Relaxed structures: LiCaCl3

One point defect at a time was put into LiCaCl3: Ca vacancy; Li-on-Ca antisite. The perfect cell has 40 atoms. Its lattice was held, and the atoms relaxed.

LiCaCl3 (R3c), relaxed in r2SCAN+rVV10:
{"group": "R3c", "cell": {"a": 6.626, "c": 18.006}, "sites": [["Ca", "6a", 0, 0, 0.3009], ["Cl", "18b", 0.0385, 0.3423, 0.0689], ["Li", "6a", 0, 0, 0.0006]]}

A neutral Ca vacancy in LiCaCl3 (R3c), 40-atom cell, spin-polarized, relaxed in r2SCAN:
{"group": "R3", "cell": {"a": 13.339, "c": 18.195}, "sites": [["Ca", "3a", 0, 0, 0.301], ["Ca", "9b", 0.0001, 0.5003, 0.8026], ["Ca", "9b", 0.0038, 0.5014, 0.3011], ["Cl", "9b", 0.0031, 0.1829, 0.2335], ["Cl", "9b", 0.0046, 0.321, 0.735], ["Cl", "9b", 0.0052, 0.6873, 0.237], ["Cl", "9b", 0.006, 0.161, 0.9002], ["Cl", "9b", 0.0074, 0.8029, 0.7417], ["Cl", "9b", 0.0131, 0.8537, 0.4032], ["Cl", "9b", 0.1704, 0.1572, 0.0628], ["Cl", "9b", 0.172, 0.0233, 0.5715], ["Li", "3a", 0, 0, 0.5023], ["Li", "3a", 0, 0, 0.966], ["Li", "9b", 0.0006, 0.5016, 0.0048], ["Li", "9b", 0.0117, 0.5039, 0.5048]]}

A neutral Ca vacancy in LiCaCl3 (R3c), 40-atom cell, spin-polarized, relaxed in PBEsol:
{"group": "R3", "cell": {"a": 13.216, "c": 17.922}, "sites": [["Ca", "3a", 0, 0, 0.3005], ["Ca", "9b", 0.0002, 0.5014, 0.8015], ["Ca", "9b", 0.0039, 0.5018, 0.3002], ["Cl", "9b", 0.0042, 0.6885, 0.2374], ["Cl", "9b", 0.0047, 0.1854, 0.2348], ["Cl", "9b", 0.0055, 0.3198, 0.7362], ["Cl", "9b", 0.0072, 0.8011, 0.7413], ["Cl", "9b", 0.009, 0.1621, 0.9019], ["Cl", "9b", 0.0149, 0.8555, 0.4041], ["Cl", "9b", 0.17, 0.154, 0.0642], ["Cl", "9b", 0.1728, 0.0256, 0.5721], ["Li", "3a", 0, 0, 0.5005], ["Li", "3a", 0, 0, 0.9709], ["Li", "9b", 0.0002, 0.5014, 0.0023], ["Li", "9b", 0.0102, 0.5017, 0.5015]]}

A neutral Ca vacancy in LiCaCl3 (R3c), 40-atom cell, spin-polarized, relaxed in r2SCAN+rVV10:
{"group": "R3", "cell": {"a": 13.252, "c": 18.006}, "sites": [["Ca", "3a", 0, 0, 0.3007], ["Ca", "9b", 0.0007, 0.5017, 0.8019], ["Ca", "9b", 0.0049, 0.5026, 0.3008], ["Cl", "9b", 0.0028, 0.1841, 0.2343], ["Cl", "9b", 0.003, 0.6877, 0.2376], ["Cl", "9b", 0.0046, 0.3205, 0.7355], ["Cl", "9b", 0.0057, 0.8055, 0.7421], ["Cl", "9b", 0.0062, 0.1604, 0.8998], ["Cl", "9b", 0.0153, 0.8545, 0.4039], ["Cl", "9b", 0.1692, 0.1541, 0.0635], ["Cl", "9b", 0.1719, 0.0251, 0.572], ["Li", "3a", 0, 0, 0.5013], ["Li", "3a", 0, 0, 0.9705], ["Li", "9b", 0.0114, 0.5026, 0.5024], ["Li", "9b", 0.1662, 0.8324, 0.3368]]}

A neutral Li-on-Ca antisite in LiCaCl3 (R3c), 40-atom cell, spin-polarized, relaxed in r2SCAN:
{"group": "R3", "cell": {"a": 13.339, "c": 18.195}, "sites": [["Ca", "3a", 0, 0, 0.3], ["Ca", "9b", 0.0008, 0.5002, 0.8025], ["Ca", "9b", 0.0045, 0.5022, 0.3037], ["Cl", "9b", 0.0015, 0.3201, 0.7334], ["Cl", "9b", 0.003, 0.1551, 0.8994], ["Cl", "9b", 0.0061, 0.6851, 0.2359], ["Cl", "9b", 0.0098, 0.831, 0.7395], ["Cl", "9b", 0.0126, 0.8507, 0.4008], ["Cl", "9b", 0.154, 0.485, 0.8965], ["Cl", "9b", 0.1685, 0.156, 0.063], ["Cl", "9b", 0.1721, 0.0204, 0.5689], ["Li", "3a", 0, 0, 0.5028], ["Li", "3a", 0, 0, 0.7984], ["Li", "3a", 0, 0, 0.9881], ["Li", "9b", 0.0166, 0.5103, 0.5047], ["Li", "9b", 0.1654, 0.8224, 0.3437]]}

A neutral Li-on-Ca antisite in LiCaCl3 (R3c), 40-atom cell, spin-polarized, relaxed in PBEsol:
{"group": "R3", "cell": {"a": 13.216, "c": 17.922}, "sites": [["Ca", "3a", 0, 0, 0.3], ["Ca", "9b", 0.0017, 0.5019, 0.8016], ["Ca", "9b", 0.0036, 0.5018, 0.3025], ["Cl", "9b", 0.0016, 0.1844, 0.2337], ["Cl", "9b", 0.0032, 0.3194, 0.7352], ["Cl", "9b", 0.0047, 0.6862, 0.2368], ["Cl", "9b", 0.0049, 0.1551, 0.8994], ["Cl", "9b", 0.0091, 0.8293, 0.7386], ["Cl", "9b", 0.0144, 0.8527, 0.4023], ["Cl", "9b", 0.1707, 0.1527, 0.0662], ["Cl", "9b", 0.173, 0.0225, 0.5696], ["Li", "3a", 0, 0, 0.5004], ["Li", "3a", 0, 0, 0.8008], ["Li", "3a", 0, 0, 0.9883], ["Li", "9b", 0.0131, 0.5056, 0.5005], ["Li", "9b", 0.1664, 0.8251, 0.3386]]}

A neutral Li-on-Ca antisite in LiCaCl3 (R3c), 40-atom cell, spin-polarized, relaxed in r2SCAN+rVV10:
{"group": "R3", "cell": {"a": 13.252, "c": 18.006}, "sites": [["Ca", "3a", 0, 0, 0.3001], ["Ca", "9b", 0.0015, 0.5014, 0.8019], ["Ca", "9b", 0.0044, 0.5024, 0.3028], ["Cl", "9b", 0.0022, 0.3193, 0.7347], ["Cl", "9b", 0.0039, 0.6855, 0.2365], ["Cl", "9b", 0.0045, 0.1558, 0.8992], ["Cl", "9b", 0.0079, 0.8298, 0.7392], ["Cl", "9b", 0.0147, 0.8518, 0.4021], ["Cl", "9b", 0.151, 0.4837, 0.8992], ["Cl", "9b", 0.1689, 0.1532, 0.0649], ["Cl", "9b", 0.1718, 0.022, 0.5696], ["Li", "3a", 0, 0, 0.5011], ["Li", "3a", 0, 0, 0.7985], ["Li", "3a", 0, 0, 0.988], ["Li", "9b", 0.0141, 0.5069, 0.5019], ["Li", "9b", 0.1663, 0.8245, 0.3402]]}
